Relaxed surfaces of Pb6UO12 (R3)

Miller indices refer to the conventional cell with roughly a = 10.2 Å, c = 9.8 Å. A slab's termination, or an adsorbate's site, needn't be the most stable one. Unless it was free, the lattice is the bulk crystal's, which may come from another functional.

A (0001) slab (48 O, 24 Pb and 4 U atoms), relaxed in r2SCAN with the first 29 atoms held:
76
Lattice="10.3014 0 0 5.1507 8.9213 0 0 0 27.3047" pbc="T T F"
O 3.996 1.477 11.562
O 7.024 2.722 11.562
O 4.432 4.722 11.562
Pb 5.927 0.818 12.125
Pb 2.895 3.38 12.125
Pb 6.63 4.724 12.125
U 10.301 5.948 12.097
Pb 9.468 2.351 12.339
Pb 13.833 7.024 12.339
Pb 7.603 8.467 12.339
O 8.87 4.683 13.043
O 12.112 5.34 13.043
O 9.922 7.82 13.043
O 7.702 0.213 13.109
O 1.484 2.144 13.109
O 6.266 6.563 13.109
O 5.395 1.315 14.196
O 3.592 3.592 14.196
O 6.465 4.015 14.196
O 9.583 1.749 14.805
O 14.297 7.425 14.805
O 7.024 8.669 14.805
U 5.151 2.974 15.34
Pb 8.046 0.406 15.368
Pb 1.479 1.75 15.368
Pb 5.927 6.765 15.368
Pb 8.682 4.051 15.582
Pb 12.754 5.494 15.582
Pb 9.468 8.298 15.582
O 10.966 1.885 8.095
O 6.451 7.403 8.095
O 13.487 8.554 8.095
O 9.089 4.455 8.326
O 12.2 5.644 8.326
O 9.615 7.743 8.326
U 0 0 8.948
Pb 11.082 3.893 8.866
Pb 8.131 6.298 8.866
Pb 11.69 7.651 8.866
Pb 3.529 1.228 9.226
Pb 7.473 2.442 9.226
Pb 4.45 5.251 9.226
O 6.102 0.607 9.931
O 2.625 3.333 9.931
O 6.725 4.981 9.931
O 1.652 0.29 10.121
O 9.224 1.286 10.121
O 4.576 7.345 10.121
O 10.474 4.251 10.929
O 8.746 6.646 10.929
O 11.684 6.945 10.929
O 11.391 3.598 16.237
O 7.722 6.179 16.237
O 11.792 8.066 16.237
O 3.834 1.663 16.394
O 6.944 2.489 16.394
O 4.674 4.769 16.394
O 8.8 0.744 17.404
O 1.395 0.928 17.404
O 5.257 7.249 17.404
O 9.263 4.397 18.149
O 12.163 5.824 18.149
O 9.478 7.622 18.149
Pb 11.188 3.688 18.458
Pb 7.901 6.309 18.458
Pb 11.815 7.845 18.458
U 0 0 18.624
Pb 3.537 1.036 18.799
Pb 7.635 2.545 18.799
Pb 4.28 5.34 18.799
O 6.006 0.758 19.01
O 2.804 3.341 19.01
O 6.642 4.823 19.01
O 10.218 1.929 19.472
O 13.823 7.884 19.472
O 6.863 8.029 19.472

A (0001) slab (48 O, 24 Pb and 4 U atoms), relaxed in r2SCAN with the first 29 atoms held:
76
Lattice="10.3014 0 0 5.1507 8.9213 0 0 0 28.3267" pbc="T T F"
O 8.743 0.618 12.04
O 1.315 1.041 12.04
O 5.395 7.262 12.04
O 9.146 4.451 12.649
O 12.175 5.695 12.649
O 9.583 7.696 12.649
U 0 0 13.185
Pb 11.077 3.791 13.212
Pb 8.046 6.353 13.212
Pb 11.781 7.698 13.212
Pb 3.531 1.077 13.426
Pb 7.603 2.52 13.426
Pb 4.317 5.324 13.426
O 9.922 1.872 14.131
O 14.02 7.657 14.131
O 6.961 8.314 14.131
O 6.266 0.616 14.196
O 2.551 3.187 14.196
O 6.635 5.118 14.196
O 10.545 4.288 15.283
O 8.743 6.566 15.283
O 11.616 6.988 15.283
O 3.996 1.477 15.892
O 7.024 2.722 15.892
O 4.432 4.722 15.892
U 10.301 5.948 16.428
Pb 5.927 0.818 16.455
Pb 2.895 3.38 16.455
Pb 6.63 4.724 16.455
O 5.437 1.117 8.53
O 3.4 3.654 8.53
O 6.616 4.15 8.53
O 6.775 1.484 8.73
O 3.048 2.312 8.73
O 5.629 5.125 8.73
O 9.54 1.787 9.455
O 14.285 7.368 9.455
O 7.079 8.687 9.455
U 5.151 2.974 9.837
Pb 8.168 0.257 9.988
Pb 1.289 1.719 9.988
Pb 5.994 6.946 9.988
Pb 8.668 4.15 10.226
Pb 12.675 5.432 10.226
Pb 9.561 8.261 10.226
O 11.362 3.603 10.997
O 7.74 6.201 10.997
O 11.802 8.039 10.997
O 4.451 1.464 11.067
O 6.808 3.123 11.067
O 4.193 4.335 11.067
Pb 9.441 2.321 16.63
Pb 13.872 7.016 16.63
Pb 7.591 8.506 16.63
O 7.757 0.219 17.231
O 1.462 2.094 17.231
O 6.233 6.608 17.231
O 8.864 4.7 17.435
O 12.1 5.326 17.435
O 9.94 7.816 17.435
O 5.584 1.258 18.684
O 3.448 3.456 18.684
O 6.42 4.207 18.684
O 9.262 2.018 19.092
O 14.224 7.012 19.092
O 7.418 8.812 19.092
Pb 7.822 0.401 19.543
Pb 1.587 1.946 19.543
Pb 6.043 6.574 19.543
Pb 8.515 3.948 19.823
Pb 12.926 5.4 19.823
Pb 9.463 8.494 19.823
U 5.151 2.974 19.925
O 3.934 1.638 20.838
O 6.916 2.588 20.838
O 4.602 4.696 20.838

A (01-12) slab (36 O, 18 Pb and 3 U atoms), relaxed in r2SCAN with the first 19 atoms held:
57
Lattice="6.7742 0 0 0 10.3014 0 0 0 27.6865" pbc="T T F"
Pb 0.055 4.375 11.981
O 1.691 8.817 12.209
O 3.854 3.836 12.268
O 3.483 6.709 12.471
Pb 5.816 7.849 12.777
O 6.77 2.599 13.134
Pb 4.549 1.619 13.468
O 1.483 4.907 13.561
O 5.584 5.53 13.706
U 3.488 5.151 13.771
O 2.156 0.718 13.888
Pb 2.427 8.822 14.382
O 4.513 9.186 14.364
O 0.399 8.428 14.846
O 3.407 3.34 14.893
Pb 1.247 2.255 15.025
O 2.831 6.582 15.207
O 6.081 1.155 15.441
Pb 0.446 5.984 15.706
Pb 0.914 9.657 7.776
O 5.129 9.308 7.885
O 4.576 2.019 8.083
O 3.413 2.809 8.25
Pb 0.111 2.949 8.605
Pb 5.652 6.816 9.225
O 0.869 8.05 9.232
O 2.56 10.249 9.163
U 4.562 0.096 9.344
O 6.641 0.77 9.363
O 3.214 5.872 9.613
O 5.631 4.022 10.112
Pb 3.479 3.838 10.153
O 4.431 8.413 10.412
O 1.429 3.299 10.535
Pb 2.323 7.438 10.706
O 4.066 1.264 10.885
O 0.28 6.289 11.149
Pb 1.563 0.801 11.349
Pb 5.774 9.574 16.238
O 0.501 3.719 16.317
O 2.74 9.202 16.521
O 5.329 7.725 17.038
O 2.076 1.603 17.081
Pb 4.826 3.03 17.254
Pb 3.484 6.491 17.722
O 5.26 5.387 17.875
O 1.408 6.017 17.871
O 4.67 0.397 18.009
O 0.412 9.512 18.139
U 2.573 10.047 18.219
Pb 1.416 3.331 18.268
O 3.21 4.103 18.65
Pb 6.557 7.153 18.922
O 6.45 2.598 19.023
O 3.121 8.117 19.038
Pb 6.148 0.492 19.73
O 2.191 0.681 19.794

A (10-11) slab (24 O, 12 Pb and 2 U atoms), relaxed in r2SCAN with the first 15 atoms held:
38
Lattice="6.7742 0 0 -1.0583 6.691 0 0 0 27.7783" pbc="T T F"
O 1.483 3.761 11.466
U 3.488 4.083 11.472
O 2.831 6.101 11.664
Pb 0.446 5.959 12.429
O -0.004 1.712 12.61
Pb 4.549 1.171 13.493
O 3.407 3.405 13.491
Pb 1.247 2.654 14.285
O 2.156 0.745 14.391
O 0.633 4.669 14.505
O 6.081 2.073 15.308
Pb 4.758 4.286 15.56
O 3.454 6.329 15.928
O 2.424 3.214 16.051
Pb 1.369 6.06 16.174
O 2.811 1.978 7.851
O 1.675 5.833 7.958
Pb 2.158 3.846 8.2
Pb -0.821 5.876 8.591
O 0.15 3.592 8.923
O 5.554 0.858 9.411
O 3.743 4.514 9.421
Pb 3.46 0.632 9.526
O 1.381 0.517 10.09
Pb -0.115 2.392 10.626
O 3.782 2.095 11.096
O 5.516 4.26 11.503
O -0.626 5.979 16.904
Pb 5.809 1.045 17.171
O 4.583 3.416 17.703
O 2.9 0.926 17.757
U 2.436 2.972 18.048
O 0.391 2.44 18.099
O 1.683 5.008 18.197
Pb 5.962 4.698 18.92
O 4.386 6.655 18.931
Pb 2.348 6.645 19.704
O 2.778 2.779 19.878

A (11-20) slab (24 O, 12 Pb and 2 U atoms), relaxed in r2SCAN with the first 16 atoms held:
38
Lattice="6.7742 0 0 -2.1167 8.5417 0 0 0 25.3774" pbc="T T F"
Pb 1.114 6.547 10.741
O -0.145 4.659 11.08
O 4.912 6.834 11.28
O 3.808 2.504 11.45
Pb 4.544 4.677 11.445
O -0.192 0.917 11.776
O 2.516 5.141 11.839
Pb 1.158 3.072 12.418
O 1.054 7.699 12.517
Pb 4.422 1.049 12.861
Pb -1.167 8.034 13.497
O 5.599 2.766 13.557
O 4.947 5.502 13.684
O 2.482 1.466 13.961
Pb 2.562 6.001 14.283
O 3.214 8.454 14.398
Pb 3.307 5.5 7.728
O 4.469 7.217 8.333
Pb -0.264 3.916 8.616
O 1.466 5.652 8.92
O 6.319 1.707 9.077
Pb 3.659 1.525 9.319
O 4.381 4.303 9.288
O -0.075 8.446 9.901
U 4.621 8.406 9.966
O 2.534 8.231 10.183
O 1.01 3.937 14.608
U 5.728 4.137 15.111
O 3.793 3.78 15.674
Pb 2.253 2.233 15.914
O 0.951 0.17 16.205
O -0.564 5.686 16.155
Pb 5.603 0.255 16.491
O -0.573 2.502 16.73
O 2.495 6.969 16.732
O 3.596 0.971 17.004
O 0.664 2.828 17.303
Pb 0.4 7.436 17.52
